Relaxed structures from a DFT study of WCl5 adsorbed on α-cristobalite SiO2(101) with 2.4 OSiMe3 and 2.4 OH per nm²

They can include metastable forms and reference structures, such as a clean host or a free molecule. Learned potentials proposed many of the starting structures, and made any amorphous part.

A slab (C12Cl5H48O64Si36W, net moment 1 μB), relaxed in r2SCAN+rVV10 with the first 40 atoms held:
166
Lattice="12.8567 0 0 -2.0524 12.6918 0 0 0 33" pbc="T T F"
H 7.08 2.814 5
H 3.353 5.987 5
H -0.375 9.16 5
H 8.755 12.333 5
H 1.73 0.184 5.474
H 10.859 3.357 5.474
H 7.132 6.53 5.474
H 3.405 9.703 5.474
O 5.86 1.102 6.332
O 2.133 4.275 6.332
O 11.262 7.448 6.332
O 7.535 10.621 6.332
Si 6.589 2.542 6.355
Si 2.862 5.715 6.355
Si -0.866 8.888 6.355
Si 8.264 12.061 6.355
Si 2.254 0.294 6.843
O 9.267 0.518 6.773
Si 11.383 3.467 6.843
O 5.539 3.691 6.773
Si 7.656 6.64 6.843
O 1.812 6.864 6.773
Si 3.929 9.813 6.843
O 10.941 10.037 6.773
O 0 2.816 6.898
O 9.129 5.989 6.898
O 5.402 9.162 6.898
O 1.675 12.335 6.898
Si 5.232 0.017 7.345
O 2.383 1.84 7.29
Si 1.505 3.19 7.345
O 11.512 5.013 7.29
Si 10.634 6.363 7.345
O 7.785 8.186 7.29
Si 6.907 9.536 7.345
O 4.058 11.358 7.29
O 7.806 2.577 7.414
O 4.078 5.75 7.414
O 0.351 8.923 7.414
O 9.48 12.096 7.414
Si 9.107 1.725 7.831
Si 5.375 4.892 7.839
Si 1.646 8.063 7.843
Si 10.777 11.236 7.849
O 10.412 2.674 7.864
O 6.68 5.845 7.865
O 2.951 9.019 7.869
O -0.77 12.184 7.865
O 1.597 3.819 8.83
O 10.691 6.989 8.844
O 5.24 0.616 8.85
O 6.899 10.143 8.853
O 8.909 1.13 9.308
O 5.168 4.273 9.311
O 1.421 7.462 9.323
O 10.567 10.639 9.333
O 0.595 1.833 10.19
O 9.597 5.06 10.181
Si 1.186 3.332 10.312
Si 10.264 6.526 10.336
O 5.833 8.236 10.286
O 2.181 11.386 10.345
Si 4.878 0.187 10.361
Si 6.495 9.709 10.363
O 11.163 0.626 10.627
Si 9.655 1.177 10.735
O 7.387 3.73 10.662
O 3.618 6.881 10.679
O -0.111 10.091 10.712
Si 5.888 4.311 10.754
Si 2.11 7.435 10.781
Si -1.627 10.671 10.806
O 0.028 4.305 10.873
O 3.764 1.166 10.999
O 9.183 7.547 10.961
O 5.42 10.728 11.016
Si 12.635 0.901 11.237
Si 8.866 4.06 11.223
O 6.184 0.264 11.291
O 9.711 2.686 11.326
O 2.446 3.396 11.319
O 5.962 5.827 11.316
O 11.529 6.488 11.341
Si 5.09 7.192 11.276
O 7.793 9.735 11.313
Si 1.375 10.34 11.26
O 2.164 8.95 11.387
O -1.511 12.179 11.374
O 8.812 0.222 11.703
O 5.044 3.383 11.756
O 1.264 6.478 11.752
O 10.357 9.76 11.8
Si 3.685 2.523 11.891
Si -0.085 5.589 11.855
Si 9.014 8.859 11.905
Si 5.375 12.102 11.878
O -0.254 1.583 12.707
O 8.858 4.699 12.714
H 12.246 2.475 12.786
O 5.041 7.721 12.797
O 1.312 11.009 12.802
H 1.184 11.971 12.826
H 8.256 5.426 12.902
H 4.341 8.301 13.121
O -0.259 5.043 13.346
O 3.503 2.115 13.43
O 8.728 8.428 13.415
H 8.389 2.226 13.517
O 5.201 11.891 13.459
Cl -0.241 8.598 13.591
H 4.052 5.064 13.708
H 2.287 5.036 13.802
H 6.081 9.718 13.944
H 10.421 0.495 14.024
H 6.706 2.035 14.011
H 8.052 11.459 14.065
H 6.569 6.3 14.231
H 10.125 6.462 14.178
C 7.742 1.867 14.316
C 3.201 4.8 14.345
H 10.36 3.235 14.42
C 7.843 12.403 14.573
Si 8.055 0.063 14.66
Cl -1.116 11.495 14.73
Si 3.357 3.009 14.84
Cl 2.735 8.865 14.811
W 0.784 10.179 14.846
Si 11.989 5.003 14.892
Si 7.905 8.264 14.857
C 6.403 9.349 14.914
H 11.837 2.483 15.047
H 8.066 5.725 15.011
C 7.303 6.5 15.019
H 1.011 2.298 15.109
C 11.178 3.346 15.138
C 10.716 6.322 15.081
H 7.935 2.486 15.195
H 3.25 5.457 15.217
H 11.183 7.274 15.331
H 5.565 8.799 15.349
H 5.699 3.474 15.519
Cl 2.043 11.972 15.45
H 6.598 10.204 15.558
H 8.29 12.347 15.569
C 1.916 2.231 15.713
H 2.131 1.168 15.846
C 4.872 2.881 15.911
H 10.042 6.062 15.898
H 0.916 6.362 15.887
H 5.218 1.857 16.047
H 6.761 6.413 15.966
H 9.432 9.82 15.974
H 10.733 3.308 16.137
C 0.455 5.402 16.134
H 1.241 4.661 16.231
C 8.975 8.867 16.261
H 4.753 11.316 16.268
C 5.284 12.267 16.317
H 9.768 8.206 16.593
H 6.639 0.329 16.685
H 1.718 2.653 16.699
H 4.62 3.279 16.899
Cl 0.232 9.394 16.883
H -0.026 5.516 17.111
H 8.323 9.07 17.117
H 6.079 12.17 17.061

A slab (C12Cl5H48O64Si36W, net moment 1 μB), relaxed in r2SCAN+rVV10 with the first 40 atoms held:
166
Lattice="12.8567 0 0 -2.0524 12.6918 0 0 0 33" pbc="T T F"
H 7.08 2.814 5
H 3.353 5.987 5
H -0.375 9.16 5
H 8.755 12.333 5
H 1.73 0.184 5.474
H 10.859 3.357 5.474
H 7.132 6.53 5.474
H 3.405 9.703 5.474
O 5.86 1.102 6.332
O 2.133 4.275 6.332
O 11.262 7.448 6.332
O 7.535 10.621 6.332
Si 6.589 2.542 6.355
Si 2.862 5.715 6.355
Si -0.866 8.888 6.355
Si 8.264 12.061 6.355
Si 2.254 0.294 6.843
O 9.267 0.518 6.773
Si 11.383 3.467 6.843
O 5.539 3.691 6.773
Si 7.656 6.64 6.843
O 1.812 6.864 6.773
Si 3.929 9.813 6.843
O 10.941 10.037 6.773
O 0 2.816 6.898
O 9.129 5.989 6.898
O 5.402 9.162 6.898
O 1.675 12.335 6.898
Si 5.232 0.017 7.345
O 2.383 1.84 7.29
Si 1.505 3.19 7.345
O 11.512 5.013 7.29
Si 10.634 6.363 7.345
O 7.785 8.186 7.29
Si 6.907 9.536 7.345
O 4.058 11.358 7.29
O 7.806 2.577 7.414
O 4.078 5.75 7.414
O 0.351 8.923 7.414
O 9.48 12.096 7.414
Si 9.107 1.725 7.831
Si 5.376 4.893 7.84
Si 1.647 8.063 7.844
Si 10.776 11.236 7.85
O 10.412 2.674 7.864
O 6.681 5.845 7.865
O 2.951 9.019 7.869
O -0.77 12.183 7.866
O 1.587 3.818 8.833
O 10.695 6.99 8.842
O 6.893 10.153 8.846
O 5.247 0.61 8.854
O 8.906 1.131 9.307
O 5.172 4.274 9.312
O 1.428 7.462 9.326
O 10.564 10.637 9.334
O 0.592 1.836 10.203
O 9.601 5.059 10.178
Si 1.182 3.336 10.319
Si 10.263 6.528 10.332
O 5.833 8.236 10.271
O 2.168 11.388 10.341
Si 4.876 0.184 10.364
Si 6.487 9.712 10.352
O 11.158 0.625 10.628
Si 9.65 1.177 10.735
O 7.392 3.734 10.667
O 3.619 6.888 10.698
O -0.121 10.086 10.719
Si 5.892 4.315 10.755
Si 2.11 7.44 10.788
Si -1.636 10.666 10.81
O 0.028 4.308 10.89
O 9.175 7.548 10.946
O 3.765 1.171 10.995
O 5.409 10.726 11.008
Si 12.629 0.898 11.242
Si 8.872 4.062 11.224
O 6.173 0.253 11.31
O 9.71 2.684 11.329
O 2.45 3.402 11.316
O 5.965 5.832 11.315
O 11.525 6.495 11.341
Si 5.099 7.199 11.276
O 7.791 9.748 11.292
Si 1.366 10.342 11.26
O 2.16 8.957 11.39
O -1.519 12.175 11.378
O 8.805 0.221 11.7
O 5.048 3.386 11.756
O 1.259 6.486 11.758
O 10.345 9.754 11.803
Si 3.687 2.528 11.888
Si -0.09 5.599 11.865
Si 8.997 8.858 11.89
Si 5.374 12.092 11.881
O 12.59 1.572 12.717
O 8.874 4.704 12.714
H 12.214 2.455 12.8
O 5.076 7.741 12.793
O 1.299 11.016 12.801
H 1.16 11.977 12.818
H 8.322 5.474 12.883
H 4.387 8.336 13.114
O 3.502 2.118 13.426
O -0.273 5.07 13.361
O 8.672 8.412 13.386
H 8.433 2.194 13.547
O 5.225 11.859 13.462
Cl -0.253 8.603 13.616
H 4.052 5.065 13.69
H 2.288 5.038 13.8
H 10.411 0.312 13.912
H 6.739 2.006 14.001
H 6.093 9.764 14.09
C 7.767 1.834 14.33
C 3.207 4.804 14.337
H 6.589 6.281 14.322
H 10.184 6.568 14.259
H 10.354 3.264 14.44
H 8.066 11.328 14.364
C 7.846 12.363 14.633
Si 8.062 0.027 14.678
Cl -1.11 11.505 14.743
Si 3.368 3.014 14.836
Cl 2.743 8.886 14.791
W 0.793 10.194 14.846
Si 12 5.014 14.916
Si 7.931 8.251 14.871
H 11.832 2.491 15.039
H 8.133 5.702 14.998
C 6.379 9.264 15.012
H 1.021 2.308 15.132
C 7.371 6.476 15.065
H 7.94 2.451 15.215
C 11.181 3.358 15.15
H 3.264 5.464 15.205
C 10.75 6.347 15.163
H 5.544 8.625 15.304
Cl 2.053 11.992 15.434
H 5.719 3.474 15.479
H 11.24 7.262 15.493
H 8.3 12.55 15.61
C 1.935 2.237 15.723
H 10.107 9.097 15.737
H 6.499 10.022 15.784
H 2.147 1.173 15.852
C 4.893 2.894 15.893
H 10.05 6.057 15.949
H 0.939 6.355 15.907
H 5.235 1.871 16.048
H 6.89 6.379 16.044
C 0.486 5.388 16.144
H 10.749 3.31 16.154
H 1.276 4.65 16.221
C 9.129 8.881 16.166
H 4.724 11.29 16.265
C 5.269 12.232 16.323
H 8.751 9.813 16.592
H 6.632 0.302 16.691
H 1.749 2.657 16.712
H 4.654 3.315 16.875
Cl 0.267 9.42 16.895
H 9.276 8.177 16.987
H 0.017 5.485 17.129
H 6.055 12.119 17.074

A slab (C12Cl5H48O64Si36W, net moment 1 μB), relaxed in r2SCAN+rVV10 with the first 40 atoms held:
166
Lattice="12.8567 0 0 -2.0524 12.6918 0 0 0 33" pbc="T T F"
H 7.08 2.814 5
H 3.353 5.987 5
H -0.375 9.16 5
H 8.755 12.333 5
H 1.73 0.184 5.474
H 10.859 3.357 5.474
H 7.132 6.53 5.474
H 3.405 9.703 5.474
O 5.86 1.102 6.332
O 2.133 4.275 6.332
O 11.262 7.448 6.332
O 7.535 10.621 6.332
Si 6.589 2.542 6.355
Si 2.862 5.715 6.355
Si -0.866 8.888 6.355
Si 8.264 12.061 6.355
Si 2.254 0.294 6.843
O 9.267 0.518 6.773
Si 11.383 3.467 6.843
O 5.539 3.691 6.773
Si 7.656 6.64 6.843
O 1.812 6.864 6.773
Si 3.929 9.813 6.843
O 10.941 10.037 6.773
O 0 2.816 6.898
O 9.129 5.989 6.898
O 5.402 9.162 6.898
O 1.675 12.335 6.898
Si 5.232 0.017 7.345
O 2.383 1.84 7.29
Si 1.505 3.19 7.345
O 11.512 5.013 7.29
Si 10.634 6.363 7.345
O 7.785 8.186 7.29
Si 6.907 9.536 7.345
O 4.058 11.358 7.29
O 7.806 2.577 7.414
O 4.078 5.75 7.414
O 0.351 8.923 7.414
O 9.48 12.096 7.414
Si 9.104 1.724 7.83
Si 5.378 4.892 7.845
Si 1.647 8.067 7.842
O 10.411 2.671 7.866
O 6.681 5.846 7.865
O 2.956 9.014 7.866
Si 10.778 11.234 7.856
O -0.774 12.19 7.866
O 5.266 0.632 8.837
O 1.538 3.797 8.85
O 10.685 7.003 8.83
O 6.916 10.157 8.845
O 8.883 1.121 9.302
O 5.194 4.291 9.329
O 1.423 7.479 9.325
O 10.591 10.637 9.348
O 9.652 5.045 10.191
O 5.881 8.214 10.25
Si 4.856 0.173 10.329
O 0.545 1.859 10.303
Si 10.277 6.533 10.32
Si 6.51 9.701 10.342
O 2.146 11.389 10.258
Si 1.16 3.352 10.358
O 11.128 0.582 10.606
O 3.634 6.921 10.648
Si 9.626 1.15 10.729
O 7.406 3.784 10.724
Si 5.887 4.319 10.788
Si 2.137 7.506 10.771
O -0.1 10.089 10.783
Si -1.613 10.65 10.831
O 3.749 1.183 10.926
O 9.161 7.527 10.929
O 0.049 4.348 10.98
O 5.41 10.693 10.995
Si 8.912 4.059 11.243
O 6.154 0.233 11.282
Si 12.571 0.87 11.28
O 9.707 2.655 11.322
O 2.457 3.421 11.317
O 11.562 6.569 11.292
Si 5.099 7.217 11.259
O 7.8 9.741 11.305
Si 1.399 10.404 11.311
O 5.914 5.828 11.385
O 2.212 9.007 11.377
O -1.556 12.157 11.425
O 8.777 0.206 11.707
O 5.045 3.355 11.761
O 1.297 6.569 11.77
O 10.361 9.719 11.814
Si 3.675 2.502 11.858
Si -0.06 5.698 11.87
Si 9.006 8.834 11.878
Si 5.345 12.068 11.854
O 8.982 4.682 12.738
O 12.443 1.475 12.781
O 5.031 7.831 12.759
O 1.427 11.019 12.811
H 12.063 2.353 12.889
H 8.462 5.469 12.926
H 4.601 8.684 12.879
H 1.121 11.919 12.96
O 3.44 2.035 13.379
H 7.856 2.198 13.426
O -0.28 5.315 13.413
O 8.694 8.362 13.376
O 5.162 11.79 13.425
H -0.132 8.376 13.638
H 3.349 5.135 13.772
H 6.173 1.935 13.885
H 6.658 6.065 13.916
H 11.004 8.053 13.882
H 10.033 0.384 14.113
C 7.205 1.847 14.23
H 4.936 4.499 14.216
H 6.299 9.879 14.194
C -0.869 7.964 14.336
H 0.828 3.44 14.488
C 3.896 4.582 14.54
Si 7.645 0.096 14.702
Si 3.214 2.87 14.811
Si -0.398 6.229 14.808
C 7.257 6.294 14.801
Si 7.884 8.048 14.792
H 8.038 5.542 14.922
Cl 10.958 11.575 14.926
C 9.486 0.02 14.987
H 1.991 6.819 15.049
C 6.466 9.224 15.048
H 1.024 1.792 15.075
H 7.345 2.532 15.071
C 1.393 2.815 15.182
H -0.845 8.6 15.224
H 5.538 8.68 15.233
H 7.788 11.705 15.211
H 10.256 5.247 15.356
H 3.881 5.179 15.453
H 6.584 6.191 15.658
C 1.231 6.37 15.692
H 9.757 0.658 15.834
C 11.224 5.316 15.857
H 6.664 9.855 15.916
H 3.565 12.16 15.938
H 5.229 2.101 16.037
H 11.581 4.295 16.019
H 1.613 5.423 16.067
H 9.955 7.661 16.137
C 4.151 2.031 16.175
H 1.177 3.147 16.2
C 9.072 8.293 16.196
H 9.393 9.336 16.229
C 4.63 12.19 16.171
H 3.887 0.976 16.265
Cl 0.973 10.946 16.278
H 1.092 7.04 16.547
H 4.932 11.183 16.463
H 11.079 5.776 16.837
H 6.818 0.156 17.032
W -1.176 11.37 17.012
H 3.905 2.511 17.127
H 8.568 8.088 17.145
Cl 9.563 11.765 17.857
Cl 1.604 0.481 18.118
Cl -1.093 9.459 18.183

A slab (C12Cl5H48O64Si36W, net moment 1 μB), relaxed in r2SCAN+rVV10 with the first 40 atoms held:
166
Lattice="12.8567 0 0 -2.0524 12.6918 0 0 0 33" pbc="T T F"
H 7.08 2.814 5
H 3.353 5.987 5
H -0.375 9.16 5
H 8.755 12.333 5
H 1.73 0.184 5.474
H 10.859 3.357 5.474
H 7.132 6.53 5.474
H 3.405 9.703 5.474
O 5.86 1.102 6.332
O 2.133 4.275 6.332
O 11.262 7.448 6.332
O 7.535 10.621 6.332
Si 6.589 2.542 6.355
Si 2.862 5.715 6.355
Si -0.866 8.888 6.355
Si 8.264 12.061 6.355
Si 2.254 0.294 6.843
O 9.267 0.518 6.773
Si 11.383 3.467 6.843
O 5.539 3.691 6.773
Si 7.656 6.64 6.843
O 1.812 6.864 6.773
Si 3.929 9.813 6.843
O 10.941 10.037 6.773
O 0 2.816 6.898
O 9.129 5.989 6.898
O 5.402 9.162 6.898
O 1.675 12.335 6.898
Si 5.232 0.017 7.345
O 2.383 1.84 7.29
Si 1.505 3.19 7.345
O 11.512 5.013 7.29
Si 10.634 6.363 7.345
O 7.785 8.186 7.29
Si 6.907 9.536 7.345
O 4.058 11.358 7.29
O 7.806 2.577 7.414
O 4.078 5.75 7.414
O 0.351 8.923 7.414
O 9.48 12.096 7.414
Si 9.105 1.721 7.838
Si 5.376 4.892 7.845
Si 1.649 8.069 7.837
O 10.41 2.672 7.867
O 6.682 5.844 7.866
O 2.958 9.016 7.865
Si 10.778 11.235 7.854
O -0.773 12.19 7.865
O 5.271 0.637 8.835
O 10.672 6.989 8.834
O 6.947 10.145 8.847
O 1.512 3.81 8.851
O 8.896 1.116 9.314
O 5.176 4.29 9.327
O 1.428 7.485 9.319
O 10.588 10.642 9.345
O 5.914 8.189 10.247
O 2.121 11.382 10.211
Si 4.826 0.166 10.312
O 0.49 1.881 10.271
O 9.635 5.053 10.254
Si 10.268 6.541 10.33
Si 6.528 9.679 10.335
Si 1.13 3.363 10.361
O 3.651 6.938 10.635
O 11.101 0.57 10.687
O 7.385 3.763 10.699
Si 9.6 1.144 10.764
Si 5.87 4.307 10.786
Si 2.152 7.516 10.758
O -0.109 10.089 10.786
Si -1.616 10.668 10.829
O 3.722 1.181 10.902
O 9.162 7.556 10.921
O 5.393 10.676 10.922
O 0.035 4.346 11.043
O 6.108 0.204 11.292
Si 12.571 0.885 11.29
O 2.433 3.407 11.314
Si 8.87 4.052 11.272
O 11.566 6.589 11.282
Si 5.115 7.208 11.261
O 7.78 9.742 11.344
Si 1.394 10.409 11.29
O 9.663 2.647 11.36
O 5.908 5.809 11.392
O 2.215 9.016 11.369
O -1.537 12.182 11.404
O 8.717 0.199 11.725
O 1.315 6.565 11.741
Si 3.653 2.491 11.85
O 5.025 3.342 11.758
O 10.35 9.755 11.812
Si 5.309 12.024 11.806
Si -0.061 5.732 11.886
Si 9.013 8.848 11.893
O 12.516 1.528 12.779
O 8.868 4.637 12.783
O 5.043 7.82 12.76
O 1.454 11.063 12.774
H 12.229 2.444 12.855
H 4.639 8.683 12.891
H 1.027 11.914 12.917
H 8.467 5.494 12.954
H 0.02 8.552 13.27
O 3.436 2.006 13.364
O 8.743 8.339 13.381
O 5.094 11.636 13.366
O -0.274 5.472 13.46
H 7.799 2.019 13.588
H 6.081 1.739 13.891
H 11.24 8.267 13.853
H 4.06 4.973 14.146
C -0.566 8.239 14.138
C 7.082 1.638 14.318
H 2.408 6.91 14.254
H 1.073 3.764 14.403
H 6.361 9.733 14.416
H 5.4 3.956 14.674
H 7.175 5.945 14.702
Si -0.008 6.562 14.712
Si 5.359 12.556 14.699
H 11.303 1.897 14.799
Si 3.28 2.716 14.869
C 4.365 4.232 14.89
Si 8.216 8.173 14.948
H -0.408 8.992 14.914
Cl 7.456 12.37 15.001
H 0.923 2.131 15.062
C 1.48 3.067 15.136
H 8.891 5.751 15.105
C 1.801 6.672 15.13
H 7.148 2.257 15.214
H 9.746 2.705 15.17
H 5.754 8.265 15.182
C 6.564 8.995 15.192
C 8.002 6.354 15.291
C 10.677 2.32 15.578
H 2.186 5.753 15.572
H 9.675 9.981 15.799
H 4.349 4.721 15.867
H 1.946 7.475 15.859
H 3.419 11.771 15.92
H 3.383 0.508 15.975
H 10.857 5.763 15.983
C 3.838 1.487 16.145
H 11.216 3.142 16.075
H 1.306 3.476 16.135
H 10.409 8.404 16.108
C 9.465 8.947 16.085
C 4.488 11.818 16.137
H 4.921 1.369 16.169
C -0.945 5.943 16.194
H 6.564 9.511 16.154
H 7.731 6.219 16.343
H 4.843 10.805 16.324
Cl 12.51 0.15 16.618
H -0.509 5.01 16.558
H -0.886 6.667 17.011
H 4.636 12.414 17.038
H 3.523 1.82 17.138
H 9.065 8.967 17.103
W 10.491 1.061 17.273
Cl 8.499 2.204 17.633
Cl 7.618 11.806 18.13
Cl 11.455 2.116 19.008

A slab (C12H48O64Si36), relaxed in r2SCAN+rVV10 with the first 40 atoms held:
160
Lattice="12.8567 0 0 -2.0524 12.6918 0 0 0 29" pbc="T T F"
H 7.08 2.814 5
H 3.353 5.987 5
H -0.375 9.16 5
H 8.755 12.333 5
H 1.73 0.184 5.474
H 10.859 3.357 5.474
H 7.132 6.53 5.474
H 3.405 9.703 5.474
O 5.86 1.102 6.332
O 2.133 4.275 6.332
O 11.262 7.448 6.332
O 7.535 10.621 6.332
Si 6.589 2.542 6.355
Si 2.862 5.715 6.355
Si -0.866 8.888 6.355
Si 8.264 12.061 6.355
Si 2.254 0.294 6.843
O 9.267 0.518 6.773
Si 11.383 3.467 6.843
O 5.539 3.691 6.773
Si 7.656 6.64 6.843
O 1.812 6.864 6.773
Si 3.929 9.813 6.843
O 10.941 10.037 6.773
O 0 2.816 6.898
O 9.129 5.989 6.898
O 5.402 9.162 6.898
O 1.675 12.335 6.898
Si 5.232 0.017 7.345
O 2.383 1.84 7.29
Si 1.505 3.19 7.345
O 11.512 5.013 7.29
Si 10.634 6.363 7.345
O 7.785 8.186 7.29
Si 6.907 9.536 7.345
O 4.058 11.358 7.29
O 7.806 2.577 7.414
O 4.078 5.75 7.414
O 0.351 8.923 7.414
O 9.48 12.096 7.414
Si 9.104 1.722 7.838
Si 5.376 4.891 7.847
Si 1.648 8.07 7.836
O 10.41 2.671 7.866
O 6.682 5.844 7.866
O 2.958 9.015 7.865
Si 10.778 11.235 7.854
O -0.774 12.19 7.865
O 5.286 0.63 8.839
O 10.677 6.991 8.833
O 6.949 10.154 8.841
O 1.518 3.801 8.852
O 8.885 1.129 9.318
O 5.177 4.296 9.333
O 1.414 7.489 9.318
O 10.587 10.641 9.345
O 5.9 8.213 10.243
O 2.119 11.398 10.228
Si 4.84 0.176 10.322
O 0.479 1.886 10.295
O 9.617 5.065 10.251
Si 10.259 6.548 10.326
Si 6.518 9.703 10.331
Si 1.121 3.366 10.359
O 3.637 6.944 10.619
O 11.086 0.584 10.681
O 7.37 3.779 10.729
Si 9.585 1.162 10.77
Si 5.856 4.327 10.8
Si 2.14 7.524 10.755
O -0.111 10.097 10.789
Si -1.617 10.674 10.827
O 3.733 1.205 10.885
O 9.152 7.57 10.905
O 5.395 10.709 10.913
O 0.022 4.368 11.002
O 6.104 0.21 11.324
Si 12.55 0.887 11.3
O 2.415 3.417 11.324
Si 8.861 4.071 11.284
O 11.548 6.597 11.294
Si 5.096 7.232 11.25
O 7.777 9.761 11.334
Si 1.392 10.418 11.298
O 9.657 2.667 11.365
O 5.892 5.835 11.393
O 2.208 9.023 11.369
O -1.55 12.186 11.403
O 8.714 0.226 11.744
O 1.301 6.578 11.743
Si 3.642 2.502 11.847
O 5.001 3.374 11.778
O 10.349 9.759 11.814
Si 5.313 12.032 11.843
Si -0.07 5.734 11.869
Si 9.007 8.861 11.875
O 4.997 7.857 12.742
O 12.475 1.491 12.804
O 8.874 4.678 12.788
O 1.437 11.058 12.789
H 12.093 2.366 12.925
H 8.514 5.559 12.931
H 4.628 8.74 12.85
H 1.089 11.947 12.916
H -0.049 8.489 13.311
O 3.404 1.989 13.351
O -0.273 5.43 13.437
O 8.725 8.342 13.36
O 5.141 11.607 13.384
H 7.721 2.029 13.729
H 11.184 8.185 13.911
H 6.012 1.657 13.963
H 4.019 4.934 14.191
C -0.619 8.161 14.184
H 2.371 6.941 14.284
H 9.888 0.04 14.371
C 7.001 1.575 14.416
H 1.015 3.689 14.376
H 6.304 9.709 14.556
H 5.349 3.902 14.708
Si -0.031 6.481 14.721
Si 5.41 12.497 14.773
Si 3.228 2.667 14.865
C 4.316 4.181 14.925
H 7.543 5.909 15.007
H 5.829 8.075 15.002
Si 8.288 8.266 14.957
H -0.451 8.906 14.965
H 0.862 2.082 15.082
C 1.425 3.017 15.13
C 1.773 6.632 15.144
H 9.302 5.996 15.167
C 6.549 8.868 15.206
C 7.216 12.443 15.224
H 7.01 2.176 15.33
H 2.188 5.705 15.535
C 8.366 6.475 15.454
H 9.702 10.247 15.455
H 7.539 11.459 15.562
H 3.309 11.648 15.745
H 11.188 5 15.844
H 4.294 4.655 15.909
H 1.888 7.398 15.917
H 3.263 0.457 15.968
H 9.472 0.462 16.031
C 9.47 9.305 15.959
H 4.837 1.243 16.119
C 3.762 1.416 16.128
H 1.254 3.463 16.113
H 10.413 8.791 16.144
C 4.347 11.706 16.077
C 11.892 5.766 16.173
H 6.423 9.19 16.242
H 4.688 10.688 16.273
H 8.266 6.378 16.539
H 11.327 6.527 16.716
H -0.278 5.298 16.882
H 9.027 9.546 16.928
H 4.372 12.258 17.019
H 3.488 1.763 17.128
